Relaxed point defects in TiNb2C3 (Immm)

Each is one defect in a periodic cell, named by the atoms that it adds and removes. Nearby atoms may have rearranged, and its site needn't be the most stable one. Unless it was free, the lattice is the bulk crystal's, which may come from another functional.

One interstitial H atom (C6HNb4Ti2), relaxed in r2SCAN with the lattice free:
13
Lattice="-3.1729 0.0227 -4.4783 -1.5867 4.7086 2.2152 1.5811 4.7276 -2.2595" pbc="T T T"
C -1.59 4.739 -4.492
Nb -3.204 6.286 -4.447
Nb -1.573 1.541 -2.277
C -3.17 3.131 -2.274
Ti -1.494 4.773 -2.295
Ti 1.476 4.796 -2.253
C -3.18 6.252 -2.257
C -0.008 6.268 -2.255
C -0.005 3.196 -2.241
Nb -1.572 7.842 -2.139
H -3.175 4.088 -1.683
Nb -0.012 3.167 -0.075
C -1.593 4.701 -0.006
